Relaxed point defects in GdAcLa2O6 (Pm)

Each is one defect in a periodic cell, named by the atoms that it adds and removes. Nearby atoms may have rearranged, and its site needn't be the most stable one. Unless it was free, the lattice is the bulk crystal's, which may come from another functional.

One interstitial O atom (Ac2Gd2La4O13), relaxed in r2SCAN with the lattice free:
21
Lattice="-0.1283 0 6.2922 -6.612 4.0819 0.1081 -13.2238 -0.0004 0.2163" pbc="T T T"
O -6.592 0.098 0.213
O -10.042 1.38 0.181
O -10.043 2.845 0.181
O -13.204 0.044 0.321
Ac -7.884 2.112 1.648
Ac -14.373 2.112 1.678
Gd -4.597 0.118 1.772
Gd -11.209 0.025 1.88
O -2.376 0.155 2.303
O -5.536 2.112 2.309
O -11.975 2.112 2.386
O -15.6 4.07 2.519
O -4.611 0.112 4.049
O -11.223 0.03 4.157
O -7.925 2.112 4.242
O -14.295 2.112 4.266
La -2.277 0.181 4.666
La -12.07 2.112 4.898
La -5.584 2.113 4.864
La -15.501 4.044 4.883
O -16.629 2.112 6.331
